Relaxed structures: SnGa2O4

One point defect at a time was put into SnGa2O4: Sn vacancy; He interstitial. The perfect cell has 42 atoms. Its lattice was held, and the atoms relaxed.

SnGa2O4 (Ama2), relaxed in HSE06:
{"group": "Ama2", "cell": {"a": 8.499, "b": 9.628, "c": 5.183}, "sites": [["Ga", "8c", 0.0515, 0.3301, 0.4996], ["O", "4a", 0, 0, 0.8734], ["O", "4b", 0.25, 0.3147, 0.3437], ["O", "8c", 0.0697, 0.3084, 0.8511], ["Sn", "4b", 0.25, 0.4482, 0.0232]]}

SnGa2O4 (Ama2), relaxed in r2SCAN+D3(BJ)-ATM:
{"group": "Ama2", "cell": {"a": 8.426, "b": 9.521, "c": 5.147}, "sites": [["Ga", "8c", 0.0513, 0.3293, 0.5004], ["O", "4a", 0, 0, 0.8652], ["O", "4b", 0.25, 0.3141, 0.3412], ["O", "8c", 0.0701, 0.3117, 0.8541], ["Sn", "4b", 0.25, 0.4556, 0.0263]]}

A neutral Sn vacancy in SnGa2O4 (Ama2), 42-atom cell, relaxed in HSE06:
41
Lattice="-8.499 0 0 0 4.8142 7.7747 0 4.8142 -7.7747" pbc="T T T"
Sn -2.125 5.327 -5.141
O -2.125 6.443 -3.373
O -8.198 4.803 -3.119
O -4.551 4.803 -3.119
O -6.374 1.812 -2.79
Ga -7.989 3.081 -2.6
Ga -4.759 3.081 -2.6
Ga -3.932 6.441 -2.642
Ga -0.318 6.441 -2.642
O -3.626 6.787 -0.854
O -0.623 6.787 -0.854
O -6.374 7.777 -0.894
O -8.026 3.068 -0.756
O -4.723 3.068 -0.756
O -2.125 1.41 -0.717
Sn -2.125 5.392 -0.1
Ga -3.87 1.648 -0.012
Ga -0.38 1.648 -0.012
Ga -8.018 8.012 -0.004
Ga -4.731 8.012 -0.004
Sn -6.374 4.447 0.262
O -6.374 2.89 1.73
O -3.664 1.883 1.816
O -0.585 1.883 1.816
O -2.125 6.303 1.766
O -8.127 7.919 1.754
O -4.622 7.919 1.754
O -8.179 4.878 1.94
O -4.57 4.878 1.94
Ga -3.847 6.473 2.483
Ga -0.403 6.473 2.483
Ga -7.99 3.191 2.608
Ga -4.759 3.191 2.608
O -3.616 6.695 4.332
O -0.633 6.695 4.332
O -7.884 3.182 4.464
O -4.865 3.182 4.464
Sn -2.125 5.35 5.112
Sn -6.374 4.621 5.664
O -8.032 4.945 6.982
O -4.716 4.945 6.982

A neutral Sn vacancy in SnGa2O4 (Ama2), 42-atom cell, relaxed in PBEsol:
41
Lattice="-8.4424 0 0 0 4.7445 7.7566 0 4.7445 -7.7566" pbc="T T T"
Sn -2.111 5.166 -5.085
O -2.111 6.401 -3.363
O -8.183 4.741 -3.21
O -4.481 4.741 -3.21
O -6.332 1.846 -2.805
Ga -7.93 3.047 -2.597
Ga -4.734 3.047 -2.597
Ga -3.893 6.357 -2.62
Ga -0.329 6.357 -2.62
O -6.332 7.6 -0.887
O -3.6 6.652 -0.821
O -0.621 6.652 -0.821
O -2.111 1.37 -0.706
O -8.007 3.098 -0.746
O -4.657 3.098 -0.746
Sn -2.111 5.219 -0.081
Ga -3.846 1.639 -0.007
Ga -0.375 1.639 -0.007
Ga -7.964 7.896 0.018
Ga -4.7 7.896 0.018
Sn -6.332 4.449 0.273
O -6.332 2.793 1.688
O -3.622 1.835 1.823
O -0.599 1.835 1.823
O -2.111 6.156 1.786
O -8.1 7.881 1.786
O -4.563 7.881 1.786
O -8.068 4.826 1.899
O -4.595 4.826 1.899
Ga -3.826 6.393 2.493
Ga -0.395 6.393 2.493
Ga -7.928 3.127 2.59
Ga -4.735 3.127 2.59
O -3.592 6.564 4.338
O -0.63 6.564 4.338
O -7.83 3.172 4.457
O -4.834 3.172 4.457
Sn -2.111 5.194 5.122
Sn -6.332 4.523 5.601
O -7.988 4.874 6.938
O -4.676 4.874 6.938

A neutral Sn vacancy in SnGa2O4 (Ama2), 42-atom cell, relaxed in r2SCAN:
41
Lattice="-8.4598 0 0 0 4.7835 7.7383 0 4.7835 -7.7383" pbc="T T T"
Sn -2.115 5.25 -5.103
O -2.115 6.417 -3.355
O -8.167 4.78 -3.14
O -4.523 4.78 -3.14
O -6.345 1.833 -2.805
Ga -7.938 3.066 -2.597
Ga -4.752 3.066 -2.597
Ga -3.91 6.406 -2.62
Ga -0.32 6.406 -2.62
O -6.345 7.694 -0.888
O -3.605 6.734 -0.83
O -0.625 6.734 -0.83
O -2.115 1.401 -0.713
O -7.985 3.072 -0.747
O -4.705 3.072 -0.747
Sn -2.115 5.32 -0.085
Ga -3.857 1.64 -0.013
Ga -0.373 1.64 -0.013
Ga -7.974 7.962 0.013
Ga -4.715 7.962 0.013
Sn -6.345 4.442 0.243
O -6.345 2.854 1.702
O -3.639 1.857 1.815
O -0.591 1.857 1.815
O -2.115 6.272 1.763
O -8.075 7.897 1.775
O -4.615 7.897 1.775
O -8.136 4.852 1.914
O -4.554 4.852 1.914
Ga -3.832 6.441 2.483
Ga -0.397 6.441 2.483
Ga -7.953 3.163 2.586
Ga -4.737 3.163 2.586
O -3.595 6.64 4.327
O -0.635 6.64 4.327
O -7.84 3.179 4.446
O -4.85 3.179 4.446
Sn -2.115 5.278 5.097
Sn -6.345 4.563 5.596
O -7.997 4.912 6.937
O -4.692 4.912 6.937

A neutral Sn vacancy in SnGa2O4 (Ama2), 42-atom cell, relaxed in r2SCAN+D3(BJ)-ATM:
41
Lattice="-8.4258 0 0 0 4.7604 7.7209 0 4.7604 -7.7209" pbc="T T T"
Sn -2.106 5.204 -5.082
O -2.106 6.392 -3.347
O -8.129 4.762 -3.148
O -4.51 4.762 -3.148
O -6.319 1.822 -2.81
Ga -7.903 3.052 -2.595
Ga -4.735 3.052 -2.595
Ga -3.895 6.379 -2.61
Ga -0.318 6.379 -2.61
O -6.319 7.643 -0.89
O -3.589 6.697 -0.821
O -0.624 6.697 -0.821
O -2.106 1.392 -0.712
O -7.951 3.068 -0.746
O -4.687 3.068 -0.746
Sn -2.106 5.275 -0.078
Ga -3.844 1.634 -0.012
Ga -0.369 1.634 -0.012
Ga -7.94 7.923 0.02
Ga -4.699 7.923 0.02
Sn -6.319 4.433 0.236
O -6.319 2.831 1.688
O -3.62 1.84 1.814
O -0.593 1.84 1.814
O -2.106 6.247 1.756
O -8.034 7.873 1.783
O -4.605 7.873 1.783
O -8.104 4.83 1.903
O -4.534 4.83 1.903
Ga -3.819 6.416 2.481
Ga -0.394 6.416 2.481
Ga -7.921 3.144 2.577
Ga -4.718 3.144 2.577
O -3.576 6.602 4.323
O -0.636 6.602 4.323
O -7.803 3.177 4.437
O -4.835 3.177 4.437
Sn -2.106 5.232 5.091
Sn -6.319 4.531 5.571
O -7.963 4.889 6.916
O -4.676 4.889 6.916

A neutral He interstitial in SnGa2O4 (Ama2), 42-atom cell, relaxed in HSE06:
43
Lattice="-8.499 0 0 0 4.8142 7.7747 0 4.8142 -7.7747" pbc="T T T"
Sn -2.125 5.311 -5.062
Sn -6.374 4.326 -5.041
O -6.374 3.015 -3.401
O -2.125 6.565 -3.378
O -8.467 4.822 -3.244
O -4.282 4.822 -3.244
Ga -8.056 3.178 -2.584
Ga -4.693 3.178 -2.584
Ga -3.825 6.453 -2.594
Ga -0.425 6.453 -2.594
O -2.125 1.801 -0.785
O -7.917 2.992 -0.763
O -4.832 2.992 -0.763
O -3.655 6.681 -0.771
O -0.594 6.681 -0.771
O -6.374 7.855 -0.8
Ga -3.82 1.655 0.01
Ga -0.43 1.655 0.01
Ga -8.06 8.012 0.009
Ga -4.689 8.012 0.009
Sn -2.125 5.349 0.07
Sn -6.374 4.355 0.163
O -6.374 2.96 1.75
O -3.658 1.85 1.834
O -0.592 1.85 1.834
O -2.125 6.52 1.808
O -7.926 7.804 1.829
O -4.822 7.804 1.829
O -8.354 4.837 1.946
O -4.394 4.837 1.946
Ga -8.028 3.166 2.591
Ga -4.72 3.166 2.591
Ga -3.833 6.438 2.596
Ga -0.416 6.438 2.596
He -2.125 3.79 2.738
O -7.905 2.98 4.417
O -4.843 2.98 4.417
O -3.657 6.663 4.416
O -0.592 6.663 4.416
Sn -6.374 4.336 5.317
Sn -2.125 5.329 5.338
O -8.492 4.833 7.126
O -4.256 4.833 7.126

A neutral He interstitial in SnGa2O4 (Ama2), 42-atom cell, relaxed in PBEsol:
43
Lattice="-8.4424 0 0 0 4.7445 7.7566 0 4.7445 -7.7566" pbc="T T T"
Sn -6.332 4.362 -4.981
Sn -2.111 5.142 -5.017
O -6.332 2.93 -3.407
O -2.111 6.476 -3.37
O -8.391 4.753 -3.312
O -4.273 4.753 -3.312
Ga -8 3.117 -2.573
Ga -4.663 3.117 -2.573
Ga -3.806 6.367 -2.583
Ga -0.415 6.367 -2.583
O -2.111 1.792 -0.788
O -3.637 6.538 -0.754
O -0.584 6.538 -0.754
O -6.332 7.708 -0.81
O -7.875 3.004 -0.746
O -4.788 3.004 -0.746
Ga -3.798 1.642 0.016
Ga -0.423 1.642 0.016
Ga -8.004 7.886 0.016
Ga -4.66 7.886 0.016
Sn -2.111 5.184 0.097
Sn -6.332 4.391 0.205
O -6.332 2.878 1.724
O -3.636 1.777 1.846
O -0.585 1.777 1.846
O -2.111 6.438 1.798
O -7.886 7.746 1.842
O -4.778 7.746 1.842
O -8.283 4.77 1.87
O -4.38 4.77 1.87
Ga -7.969 3.108 2.589
Ga -4.694 3.108 2.589
Ga -3.811 6.354 2.595
Ga -0.41 6.354 2.595
He -2.111 3.749 2.746
O -7.863 2.991 4.42
O -4.801 2.991 4.42
O -3.635 6.516 4.422
O -0.586 6.516 4.422
Sn -6.332 4.371 5.348
Sn -2.111 5.157 5.366
O -8.422 4.766 7.036
O -4.242 4.766 7.036

A neutral He interstitial in SnGa2O4 (Ama2), 42-atom cell, relaxed in r2SCAN:
43
Lattice="-8.4598 0 0 0 4.7835 7.7383 0 4.7835 -7.7383" pbc="T T T"
Sn -6.345 4.345 -5.008
Sn -2.115 5.231 -5.03
O -6.345 2.991 -3.393
O -2.115 6.525 -3.368
O -8.426 4.792 -3.258
O -4.264 4.792 -3.258
Ga -8.019 3.154 -2.569
Ga -4.671 3.154 -2.569
Ga -3.809 6.417 -2.58
Ga -0.421 6.417 -2.58
O -2.115 1.79 -0.785
O -3.634 6.623 -0.757
O -0.596 6.623 -0.757
O -6.345 7.8 -0.804
O -7.879 2.994 -0.748
O -4.811 2.994 -0.748
Ga -3.804 1.649 0.014
Ga -0.426 1.649 0.014
Ga -8.021 7.957 0.013
Ga -4.669 7.957 0.013
Sn -2.115 5.272 0.073
Sn -6.345 4.376 0.172
O -6.345 2.933 1.728
O -3.638 1.82 1.838
O -0.592 1.82 1.838
O -2.115 6.473 1.796
O -7.888 7.772 1.833
O -4.802 7.772 1.833
O -8.308 4.807 1.909
O -4.381 4.807 1.909
Ga -7.988 3.141 2.58
Ga -4.702 3.141 2.58
Ga -3.817 6.399 2.588
Ga -0.413 6.399 2.588
He -2.115 3.757 2.702
O -7.867 2.983 4.407
O -4.823 2.983 4.407
O -3.637 6.602 4.408
O -0.593 6.602 4.408
Sn -6.345 4.358 5.303
Sn -2.115 5.248 5.325
O -8.447 4.803 7.066
O -4.242 4.803 7.066

A neutral He interstitial in SnGa2O4 (Ama2), 42-atom cell, relaxed in r2SCAN+D3(BJ)-ATM:
43
Lattice="-8.4258 0 0 0 4.7604 7.7209 0 4.7604 -7.7209" pbc="T T T"
Sn -6.319 4.348 -4.989
Sn -2.106 5.182 -5.011
O -6.319 2.971 -3.391
O -2.106 6.495 -3.364
O -8.39 4.769 -3.263
O -4.248 4.769 -3.263
Ga -7.987 3.135 -2.562
Ga -4.652 3.135 -2.562
Ga -3.795 6.389 -2.573
Ga -0.418 6.389 -2.573
O -2.106 1.783 -0.787
O -3.618 6.58 -0.751
O -0.595 6.58 -0.751
O -6.319 7.758 -0.809
O -7.847 2.992 -0.742
O -4.792 2.992 -0.742
Ga -3.79 1.645 0.016
Ga -0.423 1.645 0.016
Ga -7.989 7.915 0.014
Ga -4.65 7.915 0.014
Sn -2.106 5.223 0.078
Sn -6.319 4.379 0.178
O -6.319 2.912 1.715
O -3.621 1.8 1.838
O -0.592 1.8 1.838
O -2.106 6.442 1.788
O -7.856 7.747 1.833
O -4.783 7.747 1.833
O -8.271 4.784 1.893
O -4.367 4.784 1.893
Ga -7.955 3.122 2.575
Ga -4.684 3.122 2.575
Ga -3.803 6.371 2.584
Ga -0.41 6.371 2.584
He -2.106 3.74 2.697
O -7.834 2.981 4.4
O -4.805 2.981 4.4
O -3.62 6.558 4.403
O -0.593 6.558 4.403
Sn -6.319 4.361 5.299
Sn -2.106 5.198 5.321
O -8.411 4.781 7.038
O -4.227 4.781 7.038
